Relaxed structures from a DFT study of these cases:
- the reaction Hf* + Cl* + iPrOH(g) → Hf(OiPr)* + HCl(g) at a top Hf atom (originally bonded to 4 O and 3 Cl) on chlorinated monoclinic HfO2(-111), with 9.2 Cl per nm²
- the reaction Hf(OiPr)* + 3 Cl* → Hf vacancy + HfCl3(OiPr)(g) at a top Hf atom (originally bonded to 4 O and 3 Cl) on chlorinated monoclinic HfO2(-111), with 9.2 Cl per nm²
- the reaction Hf* + 4 Cl* → Hf vacancy + HfCl4(g) at a top Hf atom (originally bonded to 4 O and 3 Cl) on chlorinated monoclinic HfO2(-111), with 9.2 Cl per nm²
- the reaction Hf* + 4 Cl* + iPrOH(g) → Hf vacancy + HfCl3(OiPr)(g) + HCl(g) at a top Hf atom (originally bonded to 4 O and 3 Cl) on chlorinated monoclinic HfO2(-111), with 9.2 Cl per nm²
- a top Hf atom (originally bonded to 4 O and 3 Cl) carrying 1 OiPr (the surface has 1 Cl fewer) on chlorinated monoclinic HfO2(-111), with 9.2 Cl per nm²

They can include metastable forms and reference structures, such as a clean host or a free molecule. Learned potentials proposed many of the starting structures, and made any amorphous part.

A slab (C3Cl23H7Hf36O61), relaxed in r2SCAN+rVV10 with the first 42 atoms held:
130
Lattice="11.8704 0 0 -4.9449 11.0328 0 0 0 30" pbc="T T F"
Cl 4.511 2.11 6
Cl -1.092 5.788 6.001
Cl 5.171 9.465 6
Cl -0.351 2.509 6.469
Cl 5.913 6.187 6.468
Cl 0.31 9.863 6.469
Cl 7.944 3.608 6.684
Cl 2.34 7.286 6.684
Cl -3.265 10.963 6.684
Cl 7.888 0.628 6.99
Cl 2.283 4.305 6.99
Cl -3.322 7.982 6.99
O 10.39 0.469 8.192
Hf 9.594 2.335 8.177
O 4.785 4.146 8.191
Hf 3.989 6.012 8.177
O -0.821 7.824 8.192
Hf -1.616 9.69 8.177
Hf 3.752 2.41 8.281
Hf -1.853 6.087 8.281
Hf 4.413 9.765 8.281
O 4.139 0.48 8.472
O -1.466 4.158 8.473
O 4.799 7.835 8.473
Hf 6.124 0.074 8.667
Hf 0.519 3.752 8.666
Hf 6.784 7.429 8.666
O 1.78 2.051 8.759
O 8.045 5.729 8.76
O 2.44 9.406 8.759
Hf 0.452 0.42 8.874
Hf 6.717 4.098 8.874
Hf 1.112 7.775 8.874
O 5.896 2.092 9.122
O 0.29 5.77 9.121
O 6.556 9.447 9.121
O -0.585 2.196 9.509
O 5.681 5.873 9.509
O 0.076 9.551 9.509
O 8.383 2.891 9.671
O 2.777 6.569 9.671
O -2.828 10.246 9.671
O 3.754 2.923 10.393
O -1.838 6.595 10.389
O 4.423 10.279 10.392
O 6.624 0.193 10.744
O 7.287 7.547 10.747
O 1.021 3.871 10.752
O 0.226 0.288 10.987
O 6.495 3.963 10.988
O 0.887 7.643 10.985
Hf 5.433 2.037 11.277
Hf -0.151 5.707 11.29
Hf 6.097 9.38 11.286
O 4.19 0.41 11.447
O 4.852 7.762 11.44
O -1.411 4.086 11.455
Hf -0.272 2.314 11.623
Hf 5.988 5.997 11.634
Hf 0.384 9.672 11.615
Hf 8.53 3.472 11.664
Hf 2.92 7.146 11.668
Hf -2.684 10.837 11.662
O 9.675 1.682 11.833
O 4.067 5.366 11.806
O -1.54 9.048 11.828
Hf 8.427 0.057 11.978
Hf 2.815 3.754 11.997
Hf -2.779 7.415 11.97
O 1.752 1.822 12.298
O 8.029 5.493 12.284
O 2.408 9.178 12.283
O 7.239 1.899 12.517
O 1.643 5.596 12.535
O -3.972 9.267 12.51
O 4.491 2.837 12.884
O -1.097 6.526 12.884
O 5.139 10.159 12.905
O -0.131 2.89 13.644
O 6.143 6.586 13.645
O 0.534 10.263 13.636
O 8.851 3.573 13.749
O 3.26 7.291 13.738
O -2.369 10.942 13.748
O -3.226 7.355 14.131
O 2.361 3.684 14.161
O 3.034 11.024 14.152
Hf 1.54 1.681 14.414
Hf 7.808 5.358 14.39
Hf 2.212 9.032 14.39
O 0.198 0.05 14.514
O 6.486 3.722 14.495
Hf 7.733 2.018 14.568
Hf 2.178 5.722 14.649
O 0.887 7.415 14.551
Hf -3.478 9.375 14.554
O 4.165 5.275 14.692
O 9.714 1.604 14.828
O -1.492 8.973 14.809
Hf 4.506 3.36 14.959
Hf -1.103 7.038 14.97
Hf 5.146 10.704 14.998
O 3.456 1.626 15.12
Hf -1.361 3.436 15.134
O -2.15 5.302 15.112
Hf -0.702 10.8 15.125
Hf 4.875 7.106 15.182
O 4.067 8.977 15.243
Cl 0.365 5.125 16.241
Cl 6.66 8.799 16.24
Cl 5.975 1.483 16.271
O 3.129 6.737 16.359
Cl 0.313 2.162 16.61
Cl 6.609 5.806 16.586
Cl 0.97 9.541 16.593
Cl 8.604 3.238 16.825
Cl -2.618 10.606 16.812
Cl 3.714 3.72 17.245
Cl -1.817 7.332 17.284
Cl 4.513 11.019 17.334
H 2.93 8.42 17.545
C 3.016 7.344 17.702
H 0.874 7.066 17.963
H 5.154 7.588 18.049
C 1.815 6.828 18.454
C 4.285 7.1 18.492
H 1.888 5.75 18.609
H 4.485 6.035 18.607
H 1.796 7.312 19.432
H 4.167 7.549 19.48

A slab (C3Cl23H7Hf36O61), relaxed in r2SCAN+rVV10 with the first 42 atoms held:
130
Lattice="11.8704 0 0 -4.9449 11.0328 0 0 0 30" pbc="T T F"
Cl 4.511 2.11 6
Cl -1.092 5.788 6.001
Cl 5.171 9.465 6
Cl -0.351 2.509 6.469
Cl 5.913 6.187 6.468
Cl 0.31 9.863 6.469
Cl 7.944 3.608 6.684
Cl 2.34 7.286 6.684
Cl -3.265 10.963 6.684
Cl 7.888 0.628 6.99
Cl 2.283 4.305 6.99
Cl -3.322 7.982 6.99
O 10.39 0.469 8.192
Hf 9.594 2.335 8.177
O 4.785 4.146 8.191
Hf 3.989 6.012 8.177
O -0.821 7.824 8.192
Hf -1.616 9.69 8.177
Hf 3.752 2.41 8.281
Hf -1.853 6.087 8.281
Hf 4.413 9.765 8.281
O 4.139 0.48 8.472
O -1.466 4.158 8.473
O 4.799 7.835 8.473
Hf 6.124 0.074 8.667
Hf 0.519 3.752 8.666
Hf 6.784 7.429 8.666
O 1.78 2.051 8.759
O 8.045 5.729 8.76
O 2.44 9.406 8.759
Hf 0.452 0.42 8.874
Hf 6.717 4.098 8.874
Hf 1.112 7.775 8.874
O 5.896 2.092 9.122
O 0.29 5.77 9.121
O 6.556 9.447 9.121
O -0.585 2.196 9.509
O 5.681 5.873 9.509
O 0.076 9.551 9.509
O 8.383 2.891 9.671
O 2.777 6.569 9.671
O -2.828 10.246 9.671
O 3.764 2.916 10.385
O -1.847 6.599 10.393
O 4.42 10.285 10.387
O 1.016 3.865 10.745
O 7.29 7.544 10.745
O 6.625 0.195 10.751
O 0.229 0.289 10.985
O 6.496 3.968 10.985
O 0.887 7.646 10.987
Hf 5.443 2.027 11.279
Hf -0.166 5.706 11.279
Hf 6.098 9.389 11.281
O 4.191 0.406 11.449
O -1.419 4.087 11.444
O 4.855 7.767 11.432
Hf -0.28 2.314 11.62
Hf 5.995 5.994 11.62
Hf 0.388 9.665 11.629
Hf 8.521 3.496 11.682
Hf 2.929 7.166 11.664
Hf -2.68 10.826 11.664
O 9.664 1.705 11.839
O 4.071 5.366 11.838
O -1.537 9.035 11.842
Hf 8.432 0.066 11.982
Hf 2.823 3.74 11.967
Hf -2.789 7.399 11.989
O 1.751 1.818 12.292
O 7.998 5.507 12.324
O 2.424 9.179 12.294
O 7.238 1.922 12.527
O 1.634 5.588 12.492
O -3.973 9.257 12.514
O 4.506 2.843 12.88
O -1.124 6.474 12.895
O 5.163 10.213 12.876
O -0.129 2.915 13.638
O 6.126 6.615 13.63
O 0.542 10.262 13.637
O 3.26 7.254 13.733
O -2.365 10.94 13.745
O 8.835 3.627 13.784
O 2.386 3.683 14.115
O -3.228 7.366 14.168
O 3.036 11.03 14.153
Hf 1.538 1.683 14.402
Hf 2.242 9.019 14.42
O 0.21 0.057 14.496
O 6.462 3.747 14.546
Hf 7.756 5.4 14.5
Hf 2.132 5.715 14.53
O 0.857 7.428 14.46
Hf 7.728 2.027 14.571
Hf -3.476 9.387 14.56
O 9.711 1.627 14.795
O -1.496 8.977 14.829
O 4.104 5.301 14.881
Hf 4.482 3.361 14.966
Hf -1.093 7.048 14.983
Hf 5.167 10.728 14.987
O 3.45 1.622 15.104
Hf -1.377 3.464 15.121
O 4.183 8.968 15.092
Hf -0.683 10.799 15.129
Hf 4.966 7.087 15.178
O -2.202 5.345 15.265
Cl 0.406 5.06 16.175
O 6.542 6.009 16.153
Cl 5.955 1.521 16.265
Cl 6.696 8.826 16.298
Cl 0.266 2.124 16.597
Cl 1.062 9.631 16.575
Cl 2.834 7.036 16.712
Cl 8.589 3.177 16.827
Cl -2.596 10.61 16.826
Cl 3.685 3.618 17.276
Cl 4.445 10.988 17.293
Cl -1.206 7.476 17.362
H 6.496 4.573 17.628
C 6.618 5.658 17.604
H 8.781 5.722 17.562
H 4.528 5.891 18.141
C 7.951 6.063 18.167
H 8.021 7.146 18.269
H 5.503 7.38 18.329
C 5.5 6.29 18.402
H 8.062 5.622 19.16
H 5.673 6.046 19.452

A slab (C3Cl23H7Hf36O61), relaxed in r2SCAN+rVV10 with the first 42 atoms held:
130
Lattice="11.8704 0 0 -4.9449 11.0328 0 0 0 30" pbc="T T F"
Cl 4.511 2.11 6
Cl -1.092 5.788 6.001
Cl 5.171 9.465 6
Cl -0.351 2.509 6.469
Cl 5.913 6.187 6.468
Cl 0.31 9.863 6.469
Cl 7.944 3.608 6.684
Cl 2.34 7.286 6.684
Cl -3.265 10.963 6.684
Cl 7.888 0.628 6.99
Cl 2.283 4.305 6.99
Cl -3.322 7.982 6.99
O 10.39 0.469 8.192
Hf 9.594 2.335 8.177
O 4.785 4.146 8.191
Hf 3.989 6.012 8.177
O -0.821 7.824 8.192
Hf -1.616 9.69 8.177
Hf 3.752 2.41 8.281
Hf -1.853 6.087 8.281
Hf 4.413 9.765 8.281
O 4.139 0.48 8.472
O -1.466 4.158 8.473
O 4.799 7.835 8.473
Hf 6.124 0.074 8.667
Hf 0.519 3.752 8.666
Hf 6.784 7.429 8.666
O 1.78 2.051 8.759
O 8.045 5.729 8.76
O 2.44 9.406 8.759
Hf 0.452 0.42 8.874
Hf 6.717 4.098 8.874
Hf 1.112 7.775 8.874
O 5.896 2.092 9.122
O 0.29 5.77 9.121
O 6.556 9.447 9.121
O -0.585 2.196 9.509
O 5.681 5.873 9.509
O 0.076 9.551 9.509
O 8.383 2.891 9.671
O 2.777 6.569 9.671
O -2.828 10.246 9.671
O 3.754 2.923 10.387
O -1.842 6.596 10.392
O 4.426 10.277 10.389
O 6.626 0.191 10.743
O 1.02 3.869 10.749
O 7.285 7.545 10.75
O 0.226 0.286 10.988
O 6.498 3.969 10.989
O 0.886 7.643 10.984
Hf 5.436 2.035 11.27
Hf -0.154 5.709 11.289
Hf 6.102 9.377 11.286
O 4.191 0.409 11.445
O -1.412 4.088 11.449
O 4.852 7.761 11.448
Hf -0.273 2.314 11.621
Hf 5.986 6.001 11.648
Hf 0.384 9.67 11.612
Hf 8.529 3.482 11.665
Hf 2.92 7.144 11.67
Hf -2.683 10.834 11.663
O 9.674 1.686 11.832
O 4.067 5.365 11.809
O -1.54 9.046 11.828
Hf 8.431 0.057 11.971
Hf 2.816 3.75 11.988
Hf -2.779 7.414 11.979
O 1.754 1.819 12.293
O 8.018 5.502 12.304
O 2.412 9.176 12.279
O 7.242 1.904 12.51
O 1.641 5.594 12.521
O -3.974 9.262 12.514
O 4.494 2.835 12.868
O -1.097 6.525 12.889
O 5.141 10.157 12.9
O -0.126 2.902 13.637
O 0.534 10.256 13.633
O 8.859 3.592 13.745
O 6.127 6.587 13.679
O -2.374 10.932 13.746
O 3.254 7.288 13.753
O -3.23 7.358 14.144
O 3.045 11.024 14.143
O 2.359 3.673 14.156
Hf 1.545 1.677 14.408
Hf 7.799 5.369 14.415
Hf 2.209 9.035 14.384
O 0.193 0.052 14.514
Hf 7.748 2.024 14.549
O 6.494 3.731 14.488
Hf 2.164 5.704 14.633
O 0.888 7.416 14.559
Hf -3.486 9.375 14.564
O 4.155 5.261 14.687
O 9.727 1.613 14.803
O -1.497 8.974 14.817
Hf 4.523 3.352 14.94
Hf -1.102 7.043 14.984
Hf 5.144 10.704 14.99
O 3.469 1.617 15.089
Hf -1.355 3.444 15.128
O -2.149 5.311 15.124
Hf -0.698 10.796 15.123
Hf 4.843 7.09 15.22
O 4.048 8.978 15.273
Cl 6.012 1.445 16.225
Cl 6.64 8.795 16.248
Cl 0.365 5.158 16.266
O 3.096 6.595 16.394
Cl 0.351 2.199 16.598
Cl 6.553 5.816 16.638
Cl 1 9.55 16.595
Cl 8.591 3.26 16.803
Cl -2.622 10.617 16.809
Cl 9.585 0.121 17.325
Cl 3.894 3.577 17.254
Cl -1.783 7.35 17.304
H 1.643 7.439 17.583
H 3.643 8.944 17.634
C 2.637 7.017 17.732
C 3.587 8.063 18.262
H 1.931 5.046 18.384
H 4.589 7.632 18.377
C 2.521 5.887 18.734
H 3.499 5.519 19.039
H 3.268 8.388 19.254
H 2.02 6.306 19.611

A slab (C3Cl23H7Hf36O61), relaxed in r2SCAN+rVV10 with the first 42 atoms held:
130
Lattice="11.8704 0 0 -4.9449 11.0328 0 0 0 30" pbc="T T F"
Cl 4.511 2.11 6
Cl -1.092 5.788 6.001
Cl 5.171 9.465 6
Cl -0.351 2.509 6.469
Cl 5.913 6.187 6.468
Cl 0.31 9.863 6.469
Cl 7.944 3.608 6.684
Cl 2.34 7.286 6.684
Cl -3.265 10.963 6.684
Cl 7.888 0.628 6.99
Cl 2.283 4.305 6.99
Cl -3.322 7.982 6.99
O 10.39 0.469 8.192
Hf 9.594 2.335 8.177
O 4.785 4.146 8.191
Hf 3.989 6.012 8.177
O -0.821 7.824 8.192
Hf -1.616 9.69 8.177
Hf 3.752 2.41 8.281
Hf -1.853 6.087 8.281
Hf 4.413 9.765 8.281
O 4.139 0.48 8.472
O -1.466 4.158 8.473
O 4.799 7.835 8.473
Hf 6.124 0.074 8.667
Hf 0.519 3.752 8.666
Hf 6.784 7.429 8.666
O 1.78 2.051 8.759
O 8.045 5.729 8.76
O 2.44 9.406 8.759
Hf 0.452 0.42 8.874
Hf 6.717 4.098 8.874
Hf 1.112 7.775 8.874
O 5.896 2.092 9.122
O 0.29 5.77 9.121
O 6.556 9.447 9.121
O -0.585 2.196 9.509
O 5.681 5.873 9.509
O 0.076 9.551 9.509
O 8.383 2.891 9.671
O 2.777 6.569 9.671
O -2.828 10.246 9.671
O 3.754 2.923 10.393
O -1.838 6.595 10.389
O 4.423 10.279 10.392
O 6.624 0.193 10.744
O 7.287 7.547 10.747
O 1.021 3.871 10.752
O 0.227 0.288 10.987
O 6.495 3.963 10.988
O 0.887 7.643 10.985
Hf 5.433 2.037 11.277
Hf -0.151 5.707 11.29
Hf 6.097 9.38 11.287
O 4.19 0.41 11.447
O 4.852 7.762 11.44
O -1.411 4.086 11.455
Hf -0.272 2.314 11.623
Hf 5.988 5.997 11.634
Hf 0.384 9.672 11.616
Hf 8.53 3.472 11.664
Hf 2.92 7.146 11.669
Hf -2.684 10.837 11.663
O 9.675 1.682 11.833
O 4.067 5.366 11.805
O -1.54 9.048 11.828
Hf 8.427 0.057 11.978
Hf 2.815 3.754 11.997
Hf -2.779 7.415 11.97
O 1.753 1.822 12.298
O 8.029 5.493 12.283
O 2.409 9.179 12.283
O 7.239 1.899 12.517
O 1.643 5.596 12.535
O -3.972 9.267 12.51
O 4.491 2.836 12.884
O -1.097 6.526 12.884
O 5.139 10.16 12.904
O -0.131 2.889 13.644
O 6.143 6.586 13.645
O 0.534 10.263 13.636
O 8.851 3.573 13.749
O 3.261 7.291 13.738
O -2.369 10.942 13.748
O -3.226 7.355 14.13
O 2.361 3.683 14.161
O 3.034 11.024 14.152
Hf 1.54 1.681 14.414
Hf 7.808 5.358 14.39
Hf 2.213 9.032 14.39
O 0.198 0.05 14.514
O 6.486 3.722 14.495
Hf 7.733 2.018 14.568
Hf 2.178 5.722 14.65
O 0.887 7.415 14.55
Hf -3.478 9.375 14.554
O 4.165 5.275 14.692
O 9.714 1.605 14.827
O -1.492 8.974 14.809
Hf 4.506 3.36 14.96
Hf -1.103 7.038 14.971
Hf 5.147 10.705 14.999
O 3.456 1.626 15.12
Hf -1.361 3.436 15.134
O -2.15 5.302 15.112
Hf -0.702 10.8 15.125
Hf 4.875 7.106 15.183
O 4.068 8.978 15.244
Cl 0.364 5.124 16.241
Cl 6.66 8.799 16.241
Cl 5.976 1.483 16.271
O 3.128 6.737 16.358
Cl 0.314 2.162 16.61
Cl 6.609 5.806 16.586
Cl 0.97 9.541 16.593
Cl 8.605 3.238 16.825
Cl -2.618 10.605 16.812
Cl 3.716 3.72 17.245
Cl -1.817 7.333 17.284
Cl 4.515 11.021 17.335
H 2.928 8.42 17.546
C 3.015 7.344 17.703
H 0.874 7.064 17.964
H 5.154 7.588 18.048
C 1.814 6.826 18.454
C 4.285 7.099 18.492
H 1.889 5.748 18.609
H 4.485 6.034 18.607
H 1.795 7.309 19.433
H 4.167 7.548 19.48

A slab (C3Cl23H7Hf36O61), relaxed in r2SCAN+rVV10 with the first 42 atoms held:
130
Lattice="11.8704 0 0 -4.9449 11.0328 0 0 0 30" pbc="T T F"
Cl 4.511 2.11 6
Cl -1.092 5.788 6.001
Cl 5.171 9.465 6
Cl -0.351 2.509 6.469
Cl 5.913 6.187 6.468
Cl 0.31 9.863 6.469
Cl 7.944 3.608 6.684
Cl 2.34 7.286 6.684
Cl -3.265 10.963 6.684
Cl 7.888 0.628 6.99
Cl 2.283 4.305 6.99
Cl -3.322 7.982 6.99
O 10.39 0.469 8.192
Hf 9.594 2.335 8.177
O 4.785 4.146 8.191
Hf 3.989 6.012 8.177
O -0.821 7.824 8.192
Hf -1.616 9.69 8.177
Hf 3.752 2.41 8.281
Hf -1.853 6.087 8.281
Hf 4.413 9.765 8.281
O 4.139 0.48 8.472
O -1.466 4.158 8.473
O 4.799 7.835 8.473
Hf 6.124 0.074 8.667
Hf 0.519 3.752 8.666
Hf 6.784 7.429 8.666
O 1.78 2.051 8.759
O 8.045 5.729 8.76
O 2.44 9.406 8.759
Hf 0.452 0.42 8.874
Hf 6.717 4.098 8.874
Hf 1.112 7.775 8.874
O 5.896 2.092 9.122
O 0.29 5.77 9.121
O 6.556 9.447 9.121
O -0.585 2.196 9.509
O 5.681 5.873 9.509
O 0.076 9.551 9.509
O 8.383 2.891 9.671
O 2.777 6.569 9.671
O -2.828 10.246 9.671
O 3.756 2.929 10.385
O -1.869 6.607 10.38
O 4.448 10.273 10.408
O 6.632 0.197 10.739
O 1.014 3.851 10.74
O 7.27 7.546 10.756
O 0.25 0.302 11.006
O 6.493 3.962 10.968
O 0.874 7.644 10.996
Hf 5.448 2.019 11.251
Hf -0.187 5.703 11.278
Hf 6.108 9.374 11.299
O 4.193 0.413 11.444
O -1.416 4.073 11.464
Hf 5.958 5.969 11.55
O 4.857 7.754 11.471
Hf -0.257 2.316 11.642
Hf 0.387 9.665 11.625
Hf 8.533 3.446 11.673
Hf 2.897 7.162 11.724
Hf -2.677 10.848 11.689
O 9.687 1.671 11.834
O 4.049 5.371 11.794
O -1.553 9.058 11.827
Hf 8.412 0.068 11.976
Hf 2.816 3.767 11.992
Hf -2.776 7.443 11.982
O 7.952 5.505 12.313
O 2.434 9.198 12.254
O 1.779 1.863 12.368
O 7.261 1.924 12.494
O 1.567 5.571 12.478
O -3.969 9.286 12.541
O 4.519 2.841 12.832
O -1.178 6.487 12.876
O 5.16 10.135 12.949
O 0.487 10.17 13.608
O -0.143 2.784 13.675
O 8.941 3.582 13.764
O 3.049 7.251 13.771
O -2.35 10.99 13.786
Cl 5.684 6.482 14.074
O -3.252 7.331 14.137
O 3.074 11.009 14.095
O 2.704 3.956 14.198
Hf 7.874 5.306 14.365
Hf 2.17 9.027 14.38
Hf 1.456 1.651 14.479
O 6.554 3.786 14.491
O 0.2 0.069 14.639
Hf 7.66 1.982 14.632
Hf 1.835 5.787 14.592
O 0.748 7.571 14.619
Hf -3.441 9.369 14.631
Hf 4.614 3.166 14.875
O -1.498 8.968 14.939
O 9.723 1.541 15.031
O 0.026 5.109 15.022
Hf -1.162 6.955 15.035
Hf 5.102 10.63 14.957
O 5.755 1.428 15.109
Hf -0.671 10.918 15.124
Hf -1.352 3.538 15.174
O 3.297 1.715 15.354
O 9.474 5.304 15.501
O 3.786 9.102 15.638
Cl 6.649 8.623 16.1
Cl 1.072 9.895 16.649
Cl 0.434 2.561 16.675
Cl 8.305 3.059 16.859
Cl -2.635 10.584 16.862
Cl 4.729 4.294 16.966
Cl 2.433 6.551 16.957
Cl -1.094 7.177 17.422
Cl 4.831 10.923 17.639
Hf 3.711 8.687 17.681
H 6.575 6.313 18.283
O 5.082 7.683 18.4
H 7.567 8.538 18.819
C 6.117 6.945 19.055
C 7.141 7.917 19.607
Cl 2.404 9.08 19.583
H 4.724 5.426 19.689
C 5.483 6.078 20.122
H 7.954 7.362 20.078
H 6.679 8.563 20.356
H 6.243 5.456 20.596
H 5.017 6.705 20.884

A slab (C3Cl23H7Hf36O61), relaxed in r2SCAN+rVV10 with the first 42 atoms held:
130
Lattice="11.8704 0 0 -4.9449 11.0328 0 0 0 30" pbc="T T F"
Cl 4.511 2.11 6
Cl -1.092 5.788 6.001
Cl 5.171 9.465 6
Cl -0.351 2.509 6.469
Cl 5.913 6.187 6.468
Cl 0.31 9.863 6.469
Cl 7.944 3.608 6.684
Cl 2.34 7.286 6.684
Cl -3.265 10.963 6.684
Cl 7.888 0.628 6.99
Cl 2.283 4.305 6.99
Cl -3.322 7.982 6.99
O 10.39 0.469 8.192
Hf 9.594 2.335 8.177
O 4.785 4.146 8.191
Hf 3.989 6.012 8.177
O -0.821 7.824 8.192
Hf -1.616 9.69 8.177
Hf 3.752 2.41 8.281
Hf -1.853 6.087 8.281
Hf 4.413 9.765 8.281
O 4.139 0.48 8.472
O -1.466 4.158 8.473
O 4.799 7.835 8.473
Hf 6.124 0.074 8.667
Hf 0.519 3.752 8.666
Hf 6.784 7.429 8.666
O 1.78 2.051 8.759
O 8.045 5.729 8.76
O 2.44 9.406 8.759
Hf 0.452 0.42 8.874
Hf 6.717 4.098 8.874
Hf 1.112 7.775 8.874
O 5.896 2.092 9.122
O 0.29 5.77 9.121
O 6.556 9.447 9.121
O -0.585 2.196 9.509
O 5.681 5.873 9.509
O 0.076 9.551 9.509
O 8.383 2.891 9.671
O 2.777 6.569 9.671
O -2.828 10.246 9.671
O 3.758 2.926 10.372
O -1.861 6.613 10.386
O 4.444 10.277 10.416
O 6.637 0.195 10.741
O 1.005 3.864 10.737
O 7.273 7.552 10.76
O 0.234 0.29 10.998
O 6.49 3.964 10.967
O 0.88 7.647 11
Hf 5.454 2.01 11.227
Hf -0.179 5.711 11.293
Hf 6.1 9.373 11.307
O 4.199 0.413 11.447
O 4.841 7.752 11.438
O -1.418 4.074 11.457
Hf 5.961 5.974 11.545
Hf -0.272 2.307 11.631
Hf 0.392 9.665 11.637
Hf 8.531 3.454 11.67
Hf -2.682 10.848 11.683
O 9.677 1.672 11.844
O 4.057 5.361 11.832
Hf 2.895 7.155 11.75
O -1.543 9.061 11.833
Hf 8.411 0.067 11.99
Hf 2.769 3.783 11.954
Hf -2.773 7.45 11.985
O 1.762 1.85 12.314
O 7.967 5.503 12.302
O 2.444 9.188 12.281
O 7.242 1.94 12.5
O 1.576 5.587 12.51
O -3.956 9.3 12.545
O 4.501 2.841 12.804
O -1.174 6.481 12.885
O 5.159 10.135 12.96
O 0.513 10.18 13.616
O -0.153 2.807 13.65
O 8.916 3.584 13.765
O 3.084 7.236 13.814
O -2.33 11.031 13.784
Cl 5.797 6.654 13.985
O 8.032 0.004 14.111
O 2.549 3.811 14.09
O -3.212 7.35 14.144
Hf 1.496 1.708 14.443
Hf 7.894 5.335 14.356
Hf 2.186 9.027 14.403
O 0.218 0.104 14.626
Hf 7.669 2.011 14.636
O 6.518 3.863 14.558
O 0.791 7.549 14.62
Hf -3.42 9.396 14.638
Hf 1.938 5.757 14.697
Hf 4.587 3.157 14.751
O -1.463 8.99 14.904
Hf -1.126 6.968 15.028
Hf 5.124 10.662 14.976
O 5.75 1.472 15.079
O 9.728 1.576 15.053
O 0.092 5.126 15.089
Hf -0.662 10.933 15.125
Hf -1.315 3.55 15.156
O 3.312 1.74 15.403
O -2.357 5.297 15.464
O 3.787 9.138 15.672
Cl 6.671 8.667 16.12
Cl 4.09 4.98 16.29
Cl 0.444 2.559 16.664
Cl 1.069 10 16.672
Cl 8.241 3.08 16.874
Cl -2.605 10.577 16.863
Cl 2.029 6.915 17.19
Cl -1.344 7.256 17.405
Cl 4.892 10.973 17.622
Hf 3.651 8.776 17.724
H 6.52 6.382 17.975
O 4.991 7.664 18.348
C 6.047 6.847 18.852
H 7.434 8.504 18.91
H 4.703 5.192 19.201
C 7.051 7.725 19.569
C 5.451 5.774 19.74
Cl 2.53 9.409 19.688
H 7.896 7.122 19.907
H 6.236 5.1 20.084
H 6.583 8.194 20.437
H 4.976 6.231 20.611

A slab (C3Cl23H7Hf36O61), relaxed in r2SCAN+rVV10 with the first 42 atoms held:
130
Lattice="11.8704 0 0 -4.9449 11.0328 0 0 0 30" pbc="T T F"
Cl 4.511 2.11 6
Cl -1.092 5.788 6.001
Cl 5.171 9.465 6
Cl -0.351 2.509 6.469
Cl 5.913 6.187 6.468
Cl 0.31 9.863 6.469
Cl 7.944 3.608 6.684
Cl 2.34 7.286 6.684
Cl -3.265 10.963 6.684
Cl 7.888 0.628 6.99
Cl 2.283 4.305 6.99
Cl -3.322 7.982 6.99
O 10.39 0.469 8.192
Hf 9.594 2.335 8.177
O 4.785 4.146 8.191
Hf 3.989 6.012 8.177
O -0.821 7.824 8.192
Hf -1.616 9.69 8.177
Hf 3.752 2.41 8.281
Hf -1.853 6.087 8.281
Hf 4.413 9.765 8.281
O 4.139 0.48 8.472
O -1.466 4.158 8.473
O 4.799 7.835 8.473
Hf 6.124 0.074 8.667
Hf 0.519 3.752 8.666
Hf 6.784 7.429 8.666
O 1.78 2.051 8.759
O 8.045 5.729 8.76
O 2.44 9.406 8.759
Hf 0.452 0.42 8.874
Hf 6.717 4.098 8.874
Hf 1.112 7.775 8.874
O 5.896 2.092 9.122
O 0.29 5.77 9.121
O 6.556 9.447 9.121
O -0.585 2.196 9.509
O 5.681 5.873 9.509
O 0.076 9.551 9.509
O 8.383 2.891 9.671
O 2.777 6.569 9.671
O -2.828 10.246 9.671
O 3.757 2.929 10.386
O -1.87 6.606 10.38
O 4.447 10.273 10.408
O 6.632 0.197 10.739
O 1.014 3.851 10.74
O 7.27 7.545 10.755
O 0.25 0.302 11.006
O 6.494 3.963 10.968
O 0.873 7.643 10.996
Hf 5.449 2.02 11.252
Hf -0.187 5.703 11.278
Hf 6.109 9.374 11.297
O 4.194 0.413 11.445
O -1.416 4.073 11.464
O 4.859 7.754 11.474
Hf -0.257 2.316 11.642
Hf 5.957 5.969 11.55
Hf 0.387 9.665 11.625
Hf 8.533 3.446 11.673
Hf 2.898 7.163 11.723
Hf -2.676 10.847 11.689
O 9.686 1.672 11.834
O 4.049 5.371 11.792
O -1.553 9.057 11.827
Hf 8.411 0.069 11.975
Hf 2.818 3.767 11.992
Hf -2.777 7.442 11.982
O 7.949 5.505 12.317
O 2.434 9.198 12.252
O 1.78 1.863 12.366
O 7.26 1.926 12.497
O 1.567 5.57 12.476
O -3.969 9.285 12.539
O 4.523 2.844 12.834
O -1.18 6.486 12.877
O 5.161 10.137 12.946
O 0.487 10.167 13.608
O -0.142 2.785 13.674
O 8.938 3.583 13.767
O 3.048 7.25 13.768
O -2.347 10.987 13.783
Cl 5.677 6.471 14.083
O -3.255 7.332 14.141
O 3.075 11.007 14.094
O 2.705 3.953 14.199
Hf 7.875 5.307 14.37
Hf 2.171 9.026 14.38
Hf 1.458 1.653 14.476
O 6.556 3.787 14.52
O 0.203 0.075 14.628
Hf 7.662 1.98 14.636
Hf 1.834 5.785 14.587
O 0.748 7.569 14.617
Hf -3.44 9.372 14.627
Hf 4.614 3.162 14.881
O -1.498 8.964 14.942
O 9.726 1.539 15.028
O 0.025 5.107 15.019
Hf -1.161 6.953 15.035
Hf 5.105 10.628 14.951
O 5.756 1.424 15.106
Hf -0.669 10.914 15.125
Hf -1.352 3.536 15.175
O 3.298 1.708 15.351
O 9.474 5.303 15.508
O 3.791 9.096 15.631
Cl 6.63 8.647 16.082
Cl 1.077 9.896 16.648
Cl 0.437 2.561 16.673
Cl 8.319 3.042 16.868
Cl 2.447 6.539 16.947
Cl -2.638 10.579 16.861
Cl 4.687 4.227 17.006
Cl -1.053 7.166 17.422
H 7.014 5.962 17.59
Cl 4.833 10.909 17.646
Hf 3.749 8.658 17.668
H 7.811 7.33 18.41
O 5.092 7.6 18.38
C 7.2 6.438 18.556
H 7.765 5.733 19.167
C 5.889 6.774 19.238
H 5.308 5.859 19.388
Cl 2.44 9.031 19.569
H 6.639 8.42 20.402
C 6.08 7.495 20.557
H 5.117 7.736 21.008
H 6.641 6.865 21.248
